Relaxed point defects in Mg2SnGe5Se12 (P312)

Each is one defect in a periodic cell, named by the atoms that it adds and removes. Nearby atoms may have rearranged, and its site needn't be the most stable one. Unless it was free, the lattice is the bulk crystal's, which may come from another functional.

One interstitial Ge atom (Ge16Mg6Se36Sn3, charge -1, atomic moments summing to 0.7 μB), loosely relaxed in r2SCAN+rVV10:
61
Lattice="9.7559 5.6326 0 0 11.2651 0 0 0 13.3419" pbc="T T T"
Mg 6.491 7.537 0.017
Ge 3.354 5.684 1.179
Ge 9.72 5.704 1.156
Ge 6.521 11.185 1.184
Se 2.083 3.703 1.649
Se 5.429 13.291 1.61
Se 5.627 5.558 1.699
Se 2.119 7.568 1.733
Se 8.625 7.688 1.705
Se 2.31 11.17 1.684
Se 8.815 11.23 1.702
Se 8.608 14.968 1.659
Se 5.363 9.288 1.797
Ge 3.25 13.131 2.822
Se 7.654 5.552 4.923
Se 4.194 7.522 4.921
Se 7.442 13.141 4.943
Se 0.946 1.883 5.023
Se 4.371 3.866 5.04
Se 1.144 5.536 4.952
Se 1.118 9.49 4.953
Se 7.627 9.497 4.964
Se 4.398 11.151 5.055
Ge 6.478 7.507 5.507
Ge 9.73 13.134 5.509
Ge 3.235 1.868 5.666
Mg 6.504 3.757 6.725
Sn 9.713 5.617 6.724
Sn 3.224 5.668 6.729
Mg 3.23 9.367 6.748
Mg 9.73 9.396 6.745
Sn 6.51 11.253 6.746
Ge 6.481 7.514 7.876
Ge 9.725 13.16 7.881
Ge 3.234 1.894 8.021
Se 2.075 3.881 8.514
Se 5.335 5.546 8.464
Se 2.246 7.489 8.487
Se 8.755 7.47 8.475
Se 5.346 9.481 8.482
Se 2.072 11.167 8.5
Se 8.603 11.179 8.49
Se 5.54 13.116 8.503
Se 8.573 15.126 8.473
Se 1.066 1.996 11.531
Se 4.502 3.698 11.524
Se 4.404 7.558 11.546
Se 1.148 9.25 11.494
Se 4.251 11.22 11.499
Se 0.963 5.623 11.588
Se 7.499 5.643 11.605
Se 7.653 9.319 11.574
Se 7.676 13.261 11.557
Ge 3.255 5.599 12.132
Ge 0.06 11.217 12.12
Ge 6.493 11.312 12.144
Mg 3.283 13.133 13.023
Ge 6.611 3.855 13.161
Ge 3.295 9.27 13.157
Ge 9.615 9.387 13.164
Mg 0.049 7.514 13.315

One interstitial Ge atom (Ge16Mg6Se36Sn3, charge -3, atomic moments summing to 0.7 μB), loosely relaxed in r2SCAN+rVV10:
61
Lattice="9.7559 5.6326 0 0 11.2651 0 0 0 13.3419" pbc="T T T"
Mg 6.552 7.539 0.027
Ge 3.393 5.679 1.182
Ge 9.741 5.717 1.176
Ge 6.569 11.156 1.211
Se 2.132 3.677 1.691
Se 5.646 5.604 1.745
Se 2.118 7.529 1.745
Se 2.355 11.225 1.706
Se 5.397 13.247 1.657
Se 8.707 14.946 1.689
Se 8.61 7.642 1.765
Se 5.408 9.249 1.788
Se 8.789 11.364 1.823
Ge 3.282 1.895 2.829
Se 0.823 1.877 5.035
Se 1.111 5.534 4.96
Se 7.607 5.539 4.959
Se 4.164 7.54 4.951
Se 1.081 9.487 4.959
Se 7.611 9.487 4.983
Se 7.401 13.151 4.963
Se 4.398 3.971 5.077
Se 4.399 11.026 5.064
Ge 3.218 1.858 5.361
Ge 6.446 7.508 5.533
Ge 9.691 13.13 5.509
Sn 9.684 5.628 6.731
Sn 3.197 5.672 6.747
Sn 6.462 11.251 6.748
Mg 6.465 3.769 6.763
Mg 3.199 9.365 6.768
Mg 9.711 9.392 6.759
Ge 3.208 1.883 7.767
Ge 6.453 7.521 7.904
Ge 9.697 13.154 7.884
Se 2.062 11.189 8.44
Se 2.077 3.837 8.457
Se 5.303 5.57 8.516
Se 2.217 7.504 8.497
Se 8.727 7.476 8.508
Se 5.316 9.482 8.509
Se 8.575 11.174 8.492
Se 5.468 13.128 8.453
Se 8.551 15.12 8.487
Se 1.14 1.955 11.472
Se 4.504 3.699 11.519
Se 1.015 5.696 11.515
Se 1.13 9.23 11.462
Se 7.628 9.295 11.538
Se 4.282 11.246 11.496
Se 7.713 13.223 11.548
Se 7.553 5.672 11.623
Se 4.464 7.553 11.563
Ge 3.265 5.607 12.132
Ge 0.116 11.224 12.134
Ge 6.521 11.29 12.169
Mg 3.304 13.144 13.015
Ge 3.311 9.273 13.135
Ge 9.67 9.379 13.136
Ge 6.666 3.872 13.181
Mg 0.065 7.477 13.314

One interstitial Se atom (Ge15Mg6Se37Sn3, charge +2), loosely relaxed in r2SCAN+rVV10:
61
Lattice="9.7559 5.6326 0 0 11.2651 0 0 0 13.3419" pbc="T T T"
Ge 9.717 9.387 0.003
Ge 0.057 0.068 1.188
Ge 3.198 5.637 1.242
Ge 6.481 11.232 1.239
Se 2.008 3.658 1.711
Se 2.148 7.695 1.725
Se 8.647 7.682 1.694
Se 5.26 9.243 1.666
Se 2.362 11.167 1.682
Se 8.796 11.159 1.738
Se 6.473 14.993 1.686
Se 4.892 12.912 1.842
Se 9.031 14.898 1.943
Se 5.466 5.994 1.97
Se 0.979 1.881 4.921
Se 4.39 3.859 4.943
Se 1.19 5.567 4.913
Se 7.681 5.562 4.924
Se 7.64 9.504 4.947
Se 7.485 13.155 4.905
Se 4.218 7.558 4.975
Se 1.183 9.507 4.992
Se 4.416 11.148 4.983
Ge 0.012 7.521 5.504
Ge 6.509 7.516 5.525
Ge 3.258 13.131 5.516
Sn 0.019 0.011 6.698
Mg 0.019 3.763 6.691
Sn 3.256 5.664 6.694
Sn 6.508 11.266 6.705
Mg 6.523 15.029 6.694
Mg 3.272 9.396 6.789
Ge 3.267 1.906 7.881
Ge 0.011 7.53 7.871
Ge 6.526 7.526 7.888
Se 5.362 5.554 8.445
Se 2.124 3.881 8.459
Se 2.284 7.468 8.489
Se 8.808 7.476 8.464
Se 5.41 9.498 8.51
Se 2.104 11.217 8.485
Se 8.617 11.19 8.451
Se 5.554 13.119 8.459
Se 8.63 15.137 8.465
Se 4.353 3.633 11.482
Se 7.441 5.688 11.523
Se 7.68 13.199 11.538
Se 0.982 2.043 11.606
Se 0.96 5.511 11.65
Se 4.297 7.682 11.622
Se 1.276 9.281 11.621
Se 7.77 9.333 11.621
Se 4.187 11.142 11.587
Ge 3.245 5.666 12.211
Ge 0.035 11.212 12.16
Ge 6.448 11.207 12.202
Ge 6.492 15.007 12.514
Mg 3.141 1.821 13.197
Mg 0.059 7.475 13.332
Mg 6.514 7.581 13.28
Ge 3.257 9.375 13.336

One interstitial Se atom (Ge15Mg6Se37Sn3, charge +4), loosely relaxed in r2SCAN+rVV10:
61
Lattice="9.7559 5.6326 0 0 11.2651 0 0 0 13.3419" pbc="T T T"
Mg 3.053 1.763 0.073
Se 7.424 13.989 0.426
Ge 2.996 5.591 1.098
Ge 6.446 11.051 1.265
Ge 9.653 5.714 1.464
Se 1.957 7.641 1.63
Se 8.81 11.08 1.578
Se 1.9 3.604 1.685
Se 5.328 5.515 1.663
Se 8.533 7.764 1.688
Se 5.136 9.141 1.689
Se 2.237 11.075 1.737
Se 5.367 12.814 2.448
Se 8.263 15.608 2.851
Se 4.544 11.477 4.307
Se 7.709 9.577 4.737
Se 4.21 7.618 4.838
Se 1 1.889 4.867
Se 4.49 3.955 4.882
Se 1.274 5.581 4.903
Se 7.779 5.58 4.87
Se 7.686 13.195 4.923
Se 1.389 9.538 5.036
Ge 6.503 7.635 5.239
Ge 3.302 1.974 5.328
Ge 0.195 7.55 5.565
Mg 0.126 3.775 6.625
Sn 6.766 11.286 6.61
Sn 3.329 5.623 6.663
Mg 6.581 14.962 6.693
Sn 0.288 11.276 6.782
Mg 3.276 9.168 6.94
Ge 6.642 7.47 7.646
Ge 3.406 13.09 7.713
Ge 0.1 7.532 7.928
Se 8.881 7.509 8.347
Se 5.526 9.477 8.256
Se 5.664 13.045 8.347
Se 2.262 3.775 8.368
Se 5.463 5.568 8.355
Se 8.707 15.174 8.432
Se 2.294 11.177 8.507
Se 8.706 11.168 8.453
Se 2.358 7.345 8.58
Se 0.862 5.267 11.415
Se 7.348 5.765 11.509
Se 7.508 13.085 11.511
Se 4.352 3.599 11.599
Se 4.174 7.643 11.614
Se 1.104 9.243 11.648
Se 7.627 9.266 11.598
Se 0.89 1.839 11.749
Se 4.022 11.146 11.678
Ge 3.067 5.597 12.064
Ge 6.313 11.118 12.208
Ge 9.569 16.707 12.401
Ge 6.043 4.459 12.997
Mg 0.117 7.18 13.039
Mg 6.397 7.608 13.301
Ge 3.089 9.313 13.334
Ge 9.644 9.256 13.302

One interstitial Se atom (Ge15Mg6Se37Sn3, charge -2), relaxed in r2SCAN+rVV10:
61
Lattice="9.7559 5.6326 0 0 11.2651 0 0 0 13.3419" pbc="T T T"
Mg 6.532 7.559 0.034
Ge 0.025 0.077 1.137
Ge 3.318 5.655 1.105
Ge 6.511 11.29 1.11
Se 2.024 3.634 1.526
Se 2.433 11.139 1.541
Se 5.457 13.436 1.468
Se 8.645 14.992 1.642
Se 5.591 5.577 1.663
Se 2.125 7.576 1.655
Se 8.67 7.688 1.694
Se 5.339 9.362 1.69
Se 8.774 11.31 1.681
Se 3.174 1.836 2.988
Se 1.143 5.515 4.981
Se 7.625 5.508 5.002
Se 4.187 7.516 4.978
Se 1.108 9.487 4.986
Se 7.625 9.468 5.013
Se 7.429 13.125 4.977
Se 4.41 3.902 5.101
Se 4.43 11.049 5.116
Se 0.806 1.854 5.166
Ge 3.201 13.091 5.512
Ge 9.724 13.121 5.511
Ge 6.472 7.482 5.562
Sn 3.236 5.633 6.756
Sn 9.698 5.601 6.806
Mg 3.233 9.356 6.795
Mg 9.721 9.375 6.823
Sn 6.49 11.23 6.786
Mg 6.487 15.005 6.785
Ge 3.23 1.869 7.897
Ge 6.477 7.5 7.932
Ge 9.731 13.133 7.885
Se 2.095 3.839 8.518
Se 5.318 5.553 8.542
Se 2.253 7.472 8.491
Se 2.087 11.159 8.511
Se 8.6 11.161 8.51
Se 5.51 13.104 8.502
Se 8.574 15.083 8.518
Se 8.729 7.437 8.589
Se 5.358 9.462 8.554
Se 0.966 5.71 11.45
Se 1.125 9.244 11.447
Se 1.095 2.003 11.489
Se 4.53 3.737 11.493
Se 4.261 11.209 11.471
Se 7.687 13.266 11.465
Se 7.494 5.614 11.648
Se 4.373 7.654 11.603
Se 7.748 9.321 11.613
Ge 3.223 5.62 12.068
Ge 0.083 11.246 12.1
Ge 6.525 11.314 12.08
Mg 3.306 13.166 13.008
Ge 3.191 9.302 13.133
Ge 9.729 9.502 13.2
Ge 6.646 15.046 13.2
Mg 0.02 7.512 13.261

One interstitial Se atom (Ge15Mg6Se37Sn3, charge +3, atomic moments summing to 0.7 μB), relaxed in r2SCAN+rVV10:
61
Lattice="9.7559 5.6326 0 0 11.2651 0 0 0 13.3419" pbc="T T T"
Mg 3.074 13.003 0.096
Se 7.595 14.022 0.566
Ge 3.034 5.572 1.082
Ge 6.455 11.067 1.222
Ge 9.633 5.619 1.363
Se 1.941 7.604 1.592
Se 8.812 11.044 1.578
Se 1.91 3.601 1.675
Se 5.371 5.476 1.652
Se 8.556 7.687 1.686
Se 5.143 9.154 1.67
Se 2.215 11.028 1.709
Se 5.371 12.829 2.422
Se 8.291 15.351 2.581
Se 4.5 11.5 4.257
Se 7.703 9.574 4.82
Se 0.97 1.946 4.861
Se 4.484 3.987 4.886
Se 1.273 5.62 4.892
Se 4.256 7.666 4.933
Se 7.75 5.626 4.98
Se 1.344 9.585 5.048
Se 7.657 13.215 4.952
Ge 3.275 2.004 5.29
Ge 6.549 7.624 5.442
Ge 0.179 7.581 5.564
Mg 0.122 3.804 6.634
Sn 6.751 11.302 6.649
Sn 3.324 5.672 6.661
Sn 0.132 11.331 6.75
Mg 6.596 15.059 6.702
Mg 3.25 9.216 6.964
Ge 3.379 13.102 7.674
Ge 6.601 7.57 7.834
Ge 0.09 7.562 7.93
Se 2.263 3.796 8.343
Se 5.631 13.103 8.319
Se 5.421 5.615 8.418
Se 5.464 9.576 8.38
Se 8.719 11.182 8.441
Se 8.867 7.554 8.452
Se 2.212 11.228 8.465
Se 8.693 15.175 8.489
Se 2.345 7.368 8.589
Se 7.505 13.027 11.328
Se 0.886 5.226 11.394
Se 7.36 5.743 11.497
Se 4.398 3.535 11.615
Se 4.201 7.594 11.601
Se 1.148 9.214 11.583
Se 7.611 9.223 11.625
Se 0.929 1.836 11.741
Se 4.041 11.114 11.699
Ge 3.098 5.542 12.052
Ge 6.358 11.161 12.152
Ge 9.612 16.687 12.309
Mg 0.073 7.167 12.943
Ge 6.128 4.367 12.993
Mg 6.4 7.562 13.33
Ge 9.631 9.225 13.302
Ge 3.103 9.274 13.324

One interstitial Se atom (Ge15Mg6Se37Sn3, charge -1, atomic moments summing to 0.7 μB), loosely relaxed in r2SCAN+rVV10:
61
Lattice="9.7559 5.6326 0 0 11.2651 0 0 0 13.3419" pbc="T T T"
Mg 6.567 7.547 0.007
Ge 0.087 11.304 1.102
Ge 6.591 11.278 1.096
Ge 3.483 5.712 1.171
Se 2.489 11.143 1.493
Se 5.532 13.41 1.459
Se 2.193 3.663 1.556
Se 8.875 11.224 1.646
Se 8.703 14.958 1.629
Se 5.748 5.571 1.683
Se 2.2 7.58 1.671
Se 8.745 7.665 1.664
Se 5.397 9.36 1.664
Se 3.052 1.9 2.909
Se 1.084 5.523 4.99
Se 7.587 5.522 4.995
Se 4.142 7.524 4.971
Se 1.048 9.498 5.007
Se 7.568 9.487 4.996
Se 4.305 11.167 5.046
Se 7.38 13.144 4.959
Se 4.31 3.891 5.101
Se 0.779 1.884 5.188
Ge 9.669 13.128 5.53
Ge 6.425 7.493 5.552
Ge 3.121 1.883 5.653
Sn 6.437 11.253 6.741
Mg 6.435 3.755 6.775
Sn 9.638 5.614 6.828
Sn 3.165 5.662 6.774
Mg 3.168 9.368 6.764
Mg 9.667 9.401 6.85
Ge 6.423 7.516 7.92
Ge 9.678 13.146 7.902
Ge 3.181 1.885 8.012
Se 5.263 5.568 8.529
Se 2.194 7.485 8.523
Se 5.287 9.489 8.493
Se 2.037 11.157 8.537
Se 8.532 11.183 8.509
Se 5.484 13.101 8.509
Se 8.52 15.096 8.531
Se 2.047 3.865 8.572
Se 8.67 7.457 8.595
Se 1.185 9.222 11.438
Se 1.114 2.006 11.499
Se 4.612 3.718 11.509
Se 1.033 5.622 11.548
Se 7.714 9.29 11.53
Se 4.28 11.195 11.463
Se 7.732 13.253 11.481
Se 7.532 5.599 11.627
Se 4.408 7.625 11.581
Ge 3.309 5.586 12.135
Ge 0.11 11.217 12.065
Ge 6.55 11.297 12.067
Mg 3.384 13.158 13.006
Ge 3.274 9.299 13.117
Ge 9.648 9.379 13.136
Ge 6.724 15.008 13.191
Mg 0.096 7.484 13.27

Mg in place of one Sn atom (Ge15Mg7Se36Sn2, charge -2), relaxed in r2SCAN+rVV10:
60
Lattice="9.7559 5.6326 0 0 11.2651 0 0 0 13.3419" pbc="T T T"
Mg 6.499 7.501 -0.001
Ge 9.744 9.378 -0.001
Mg 3.245 13.133 0
Mg 9.751 13.136 0.001
Ge 3.251 5.639 1.17
Ge 9.75 5.635 1.184
Ge 6.503 11.267 1.2
Se 2.007 3.694 1.688
Se 5.562 5.502 1.692
Se 2.157 7.669 1.685
Se 8.655 7.668 1.693
Se 5.255 9.316 1.695
Se 2.31 11.138 1.694
Se 8.82 11.136 1.704
Se 5.404 13.301 1.694
Se 8.509 14.948 1.69
Se 0.99 1.876 4.874
Se 4.424 3.874 4.932
Se 1.155 5.527 4.908
Se 7.687 5.567 4.881
Se 4.199 7.55 4.917
Se 1.093 9.504 4.902
Se 7.619 9.488 4.921
Se 4.422 11.211 4.906
Se 7.489 13.132 4.9
Ge 3.225 1.903 5.483
Ge 0.027 7.524 5.481
Ge 6.501 7.471 5.483
Sn 3.254 5.648 6.647
Mg 0.012 3.658 6.673
Mg 6.599 3.81 6.659
Mg 9.748 5.644 6.665
Mg 3.166 9.448 6.668
Sn 6.505 11.267 6.681
Ge 6.542 7.549 7.848
Ge 3.262 13.13 7.85
Ge 9.729 13.166 7.847
Se 2.137 3.864 8.429
Se 5.358 5.572 8.41
Se 2.271 7.475 8.423
Se 8.79 7.462 8.439
Se 5.326 9.503 8.418
Se 8.627 11.142 8.402
Se 2.089 11.217 8.437
Se 5.56 13.146 8.414
Se 8.634 15.118 8.455
Se 4.501 3.666 11.637
Se 0.934 5.552 11.639
Se 7.437 5.554 11.64
Se 4.308 7.676 11.641
Se 1.247 9.302 11.639
Se 7.754 9.306 11.648
Se 4.193 11.183 11.644
Se 1.056 2.039 11.651
Se 7.555 13.302 11.654
Ge 3.244 5.616 12.138
Ge 9.744 16.879 12.148
Ge 6.496 11.246 12.168
Ge 6.495 3.753 13.337
Ge 3.237 9.387 13.335

Mg in place of one Sn atom (Ge15Mg7Se36Sn2, charge -1, atomic moments summing to 0.7 μB), loosely relaxed in r2SCAN+rVV10:
60
Lattice="9.7559 5.6326 0 0 11.2651 0 0 0 13.3419" pbc="T T T"
Ge 9.74 9.38 0.002
Mg 3.244 13.134 0.003
Mg 9.747 13.133 -0.001
Ge 3.253 5.64 1.175
Ge 9.749 5.634 1.181
Ge 6.5 11.264 1.205
Se 2.004 3.698 1.692
Se 5.566 5.5 1.686
Se 2.154 7.67 1.685
Se 8.655 7.668 1.691
Se 5.25 9.314 1.702
Se 2.308 11.133 1.696
Se 8.818 11.133 1.706
Se 5.403 13.303 1.696
Se 8.506 14.947 1.687
Se 0.984 1.868 4.881
Se 4.413 3.865 4.929
Se 1.163 5.531 4.915
Se 7.686 5.569 4.889
Se 4.205 7.55 4.919
Se 1.1 9.503 4.916
Se 7.623 9.494 4.912
Se 4.425 11.211 4.904
Se 7.491 13.131 4.903
Ge 3.221 1.895 5.474
Ge 0.025 7.523 5.451
Ge 6.506 7.481 5.48
Mg 0.009 3.655 6.669
Mg 6.582 3.819 6.651
Sn 3.27 5.646 6.651
Mg 9.743 5.655 6.663
Mg 3.197 9.443 6.672
Sn 6.497 11.259 6.681
Ge 6.543 7.548 7.859
Ge 3.256 13.13 7.862
Ge 9.735 13.172 7.865
Se 2.137 3.867 8.425
Se 5.356 5.575 8.422
Se 2.268 7.477 8.421
Se 8.791 7.465 8.446
Se 5.338 9.503 8.429
Se 8.636 11.147 8.384
Se 2.093 11.206 8.431
Se 5.555 13.154 8.406
Se 8.623 15.118 8.435
Se 4.504 3.667 11.636
Se 0.936 5.548 11.639
Se 7.438 5.547 11.633
Se 4.304 7.68 11.639
Se 1.253 9.303 11.639
Se 7.76 9.308 11.646
Se 4.189 11.181 11.646
Se 1.053 2.044 11.655
Se 7.55 13.301 11.657
Ge 3.246 5.616 12.135
Ge 9.744 16.879 12.144
Ge 6.493 11.243 12.168
Ge 6.493 3.75 13.335
Mg 6.499 7.501 13.337
Ge 3.234 9.388 13.337

Mg in place of one Ge atom (Ge14Mg7Se36Sn3, charge +2), loosely relaxed in r2SCAN+rVV10:
60
Lattice="9.7559 5.6326 0 0 11.2651 0 0 0 13.3419" pbc="T T T"
Mg 9.449 13.153 0.147
Ge 3.171 9.496 0.251
Ge 3.023 5.736 1.154
Ge 6.47 11.108 1.179
Se 8.664 6.779 1.419
Se 1.833 3.732 1.526
Se 5.327 5.577 1.575
Se 8.784 10.889 1.643
Se 5.316 9.151 1.722
Se 2.672 11.413 1.725
Se 7.534 14.496 1.667
Se 1.948 7.756 1.776
Se 5.467 13.159 1.924
Mg 0.46 11.357 3.144
Se 4.511 3.818 4.876
Se 1.285 5.504 4.852
Se 7.871 5.517 4.9
Se 4.35 7.456 4.859
Se 1.241 9.484 4.942
Se 7.772 9.459 4.89
Se 4.555 11.095 4.9
Se 7.587 13.101 4.862
Se 1.112 1.874 4.956
Ge 0.096 7.444 5.439
Ge 6.632 7.48 5.438
Ge 3.432 13.074 5.472
Sn 3.371 5.589 6.627
Mg 0.083 3.773 6.696
Mg 3.438 9.337 6.697
Sn 6.609 11.207 6.675
Mg 6.627 14.936 6.663
Sn 0.106 11.229 6.838
Ge 0.125 7.491 7.811
Ge 6.623 7.463 7.812
Ge 3.368 13.101 7.845
Se 2.218 3.812 8.409
Se 5.476 5.485 8.374
Se 2.405 7.432 8.394
Se 8.708 11.167 8.408
Se 5.646 13.05 8.427
Se 8.885 7.477 8.467
Se 5.499 9.425 8.457
Se 2.248 11.114 8.46
Se 8.709 15.06 8.465
Se 4.35 3.813 11.54
Se 7.426 5.695 11.538
Se 0.802 5.826 11.485
Se 7.654 9.363 11.579
Se 7.421 13.353 11.562
Se 0.93 2.103 11.695
Se 4.067 7.888 11.679
Se 4.074 11.216 11.672
Ge 3.094 5.802 12.126
Ge 6.365 11.315 12.15
Se 0.924 9.621 12.25
Ge 9.498 5.963 12.744
Ge 6.339 4.073 12.985
Ge 9.742 9.698 12.968
Mg 3.183 1.985 13.243
Mg 6.33 7.543 13.23

Mg in place of one Ge atom (Ge14Mg7Se36Sn3, charge -2), relaxed in r2SCAN+rVV10:
60
Lattice="9.7559 5.6326 0 0 11.2651 0 0 0 13.3419" pbc="T T T"
Mg 3.168 1.911 0
Mg 9.74 9.382 -0.001
Mg 9.747 13.045 0.013
Ge 6.489 15.005 0.027
Ge 3.274 5.609 1.195
Ge 9.714 5.624 1.182
Ge 6.522 11.299 1.185
Se 5.599 5.544 1.677
Se 2.177 7.656 1.679
Se 5.264 9.337 1.676
Se 2.289 11.125 1.678
Se 5.355 13.31 1.668
Se 8.53 14.891 1.67
Se 2.082 3.69 1.761
Se 8.62 7.594 1.762
Se 8.782 11.195 1.769
Se 0.974 1.892 4.889
Se 4.402 3.863 4.934
Se 7.668 5.541 4.914
Se 1.169 5.558 4.89
Se 4.236 7.515 4.884
Se 1.126 9.498 4.902
Se 7.641 9.498 4.909
Se 4.425 11.193 4.879
Se 7.47 13.168 4.92
Ge 3.252 1.878 5.482
Ge 6.511 7.508 5.486
Ge 9.754 13.144 5.489
Mg 3.266 9.392 6.643
Sn 0.002 0.014 6.67
Mg 0.015 3.763 6.673
Sn 3.252 5.641 6.667
Sn 6.508 11.274 6.67
Mg 6.518 15.026 6.701
Ge 3.258 1.889 7.853
Ge 0.014 7.527 7.859
Ge 6.513 7.529 7.857
Se 2.119 3.863 8.45
Se 5.361 5.559 8.444
Se 2.301 7.497 8.425
Se 8.793 7.487 8.45
Se 5.353 9.498 8.424
Se 2.119 11.169 8.409
Se 8.618 11.185 8.438
Se 5.536 13.111 8.456
Se 8.629 15.128 8.46
Se 1.083 1.97 11.584
Se 0.98 5.618 11.581
Se 7.686 9.303 11.569
Se 4.499 3.689 11.661
Se 7.461 5.536 11.661
Se 4.359 7.679 11.677
Se 1.229 9.249 11.664
Se 4.147 11.222 11.667
Se 7.536 13.285 11.669
Ge 3.233 5.645 12.161
Ge 0.027 11.238 12.15
Ge 6.471 11.208 12.155
Mg 6.573 7.547 13.333
Ge 3.244 9.388 13.31

Mg in place of one Ge atom (Ge14Mg7Se36Sn3, charge -4), loosely relaxed in r2SCAN+rVV10:
60
Lattice="9.7559 5.6326 0 0 11.2651 0 0 0 13.3419" pbc="T T T"
Ge 6.56 3.809 0.02
Ge 3.237 5.649 1.147
Ge 6.533 11.241 1.212
Se 8.698 7.443 1.435
Se 2.095 11.281 1.537
Se 8.623 15.023 1.542
Se 2.053 3.673 1.672
Se 5.539 5.532 1.691
Se 2.112 7.614 1.735
Se 5.325 9.308 1.73
Se 8.861 11.139 1.692
Se 5.425 13.286 1.683
Mg 9.733 5.65 3.116
Se 7.516 5.49 4.715
Se 1.246 9.401 4.728
Se 0.965 2.024 4.781
Se 7.68 9.443 4.81
Se 4.338 11.175 4.78
Se 7.515 13.184 4.777
Se 4.414 3.833 4.901
Se 1.151 5.522 4.892
Se 4.219 7.545 4.897
Ge 3.217 1.858 5.424
Ge 0.015 7.532 5.408
Ge 6.531 7.493 5.415
Sn 3.263 5.641 6.628
Sn 6.495 11.27 6.609
Mg 6.558 14.984 6.63
Mg 3.231 9.448 6.652
Mg 9.722 9.365 6.67
Sn 9.733 5.644 6.863
Ge 6.546 7.539 7.794
Ge 3.255 13.122 7.808
Ge 9.734 13.168 7.788
Se 2.117 3.852 8.384
Se 5.416 5.537 8.357
Se 2.268 7.506 8.388
Se 5.324 9.458 8.384
Se 8.666 11.155 8.369
Se 5.525 13.173 8.399
Se 8.49 14.99 8.542
Se 8.726 7.648 8.595
Se 2.241 11.174 8.562
Se 4.523 3.673 11.638
Se 0.963 5.556 11.632
Se 4.306 7.669 11.597
Se 4.218 11.253 11.603
Se 7.753 9.31 11.658
Se 7.589 13.302 11.68
Se 0.989 1.935 11.819
Se 1.095 9.424 11.793
Se 7.601 5.54 11.88
Ge 3.269 5.628 12.116
Ge 6.494 11.26 12.177
Ge 0.035 11.252 13.167
Ge 0.031 3.686 13.334
Mg 0.032 7.509 13.328
Mg 6.44 7.518 13.318
Ge 3.148 9.396 13.328
Mg 3.262 13.144 13.316

Mg in place of one Ge atom (Ge14Mg7Se36Sn3, charge +1, atomic moments summing to 0.7 μB), loosely relaxed in r2SCAN+rVV10:
60
Lattice="9.7559 5.6326 0 0 11.2651 0 0 0 13.3419" pbc="T T T"
Mg 9.475 13.141 0.149
Ge 3.194 9.496 0.285
Ge 3.025 5.718 1.163
Ge 6.499 11.115 1.202
Se 8.68 6.813 1.378
Se 1.874 3.689 1.547
Se 5.342 5.596 1.56
Se 7.555 14.505 1.648
Se 8.8 10.961 1.681
Se 1.931 7.706 1.814
Se 5.408 9.141 1.774
Se 2.711 11.477 1.777
Se 5.479 13.178 1.922
Mg 0.484 11.401 3.093
Se 4.505 3.817 4.877
Se 1.27 5.499 4.861
Se 7.858 5.527 4.886
Se 4.337 7.456 4.854
Se 1.226 9.485 4.923
Se 7.771 9.46 4.894
Se 4.551 11.102 4.899
Se 7.574 13.107 4.872
Se 1.097 1.878 4.965
Ge 0.086 7.446 5.435
Ge 6.62 7.485 5.434
Ge 3.42 13.075 5.472
Sn 3.362 5.588 6.627
Mg 0.074 3.771 6.706
Mg 3.426 9.337 6.686
Sn 6.604 11.209 6.68
Mg 6.623 14.938 6.664
Sn 0.097 11.23 6.826
Ge 0.119 7.494 7.809
Ge 6.607 7.461 7.808
Ge 3.364 13.098 7.846
Se 2.212 3.809 8.411
Se 5.469 5.478 8.373
Se 2.398 7.433 8.394
Se 8.705 11.17 8.414
Se 5.64 13.054 8.432
Se 8.867 7.473 8.467
Se 5.483 9.424 8.452
Se 2.24 11.111 8.458
Se 8.705 15.063 8.467
Se 4.341 3.789 11.544
Se 7.405 5.715 11.533
Se 0.803 5.799 11.499
Se 0.948 2.069 11.643
Se 4.081 7.829 11.622
Se 7.628 9.37 11.572
Se 7.445 13.351 11.572
Se 4.084 11.253 11.665
Ge 3.094 5.788 12.13
Ge 6.364 11.324 12.165
Se 0.9 9.6 12.259
Ge 9.504 5.95 12.701
Ge 6.339 4.071 12.972
Ge 9.738 9.647 13.005
Mg 3.162 1.976 13.231
Mg 6.3 7.566 13.206

Mg in place of one Ge atom (Ge14Mg7Se36Sn3, charge -1, atomic moments summing to 0.7 μB), relaxed in r2SCAN+rVV10:
60
Lattice="9.7559 5.6326 0 0 11.2651 0 0 0 13.3419" pbc="T T T"
Mg 3.186 1.901 0.001
Mg 9.717 9.376 0.003
Mg 9.739 13.057 0.008
Ge 6.489 14.984 0.032
Ge 3.265 5.598 1.212
Ge 9.716 5.634 1.202
Ge 6.512 11.298 1.194
Se 5.59 5.546 1.662
Se 2.181 7.653 1.665
Se 5.251 9.345 1.69
Se 2.29 11.118 1.68
Se 5.351 13.313 1.675
Se 8.531 14.905 1.662
Se 2.069 3.689 1.764
Se 8.601 7.59 1.761
Se 8.775 11.199 1.763
Se 0.978 1.89 4.885
Se 4.402 3.868 4.933
Se 7.676 5.545 4.921
Se 1.177 5.565 4.896
Se 4.235 7.519 4.879
Se 1.129 9.499 4.9
Se 7.642 9.5 4.907
Se 4.429 11.197 4.878
Se 7.47 13.169 4.921
Ge 3.255 1.882 5.484
Ge 6.51 7.51 5.483
Ge 9.754 13.148 5.49
Mg 3.268 9.394 6.641
Sn 0.009 0.012 6.671
Mg 0.021 3.763 6.67
Mg 6.518 3.763 6.703
Sn 3.262 5.646 6.669
Sn 6.504 11.28 6.67
Ge 3.26 1.892 7.856
Ge 0.013 7.529 7.863
Ge 6.516 7.53 7.856
Se 2.125 3.871 8.447
Se 5.367 5.558 8.448
Se 2.3 7.498 8.426
Se 8.796 7.487 8.447
Se 5.358 9.502 8.417
Se 2.121 11.17 8.412
Se 8.618 11.184 8.438
Se 5.537 13.117 8.463
Se 8.628 15.133 8.46
Se 1.086 1.977 11.593
Se 0.975 5.605 11.588
Se 7.675 9.294 11.573
Se 4.509 3.69 11.659
Se 7.476 5.515 11.66
Se 4.352 7.665 11.69
Se 1.231 9.25 11.667
Se 4.155 11.21 11.656
Se 7.535 13.285 11.66
Ge 3.228 5.631 12.139
Ge 0.035 11.242 12.134
Ge 6.472 11.208 12.149
Mg 6.566 7.547 13.332
Ge 3.246 9.387 13.305
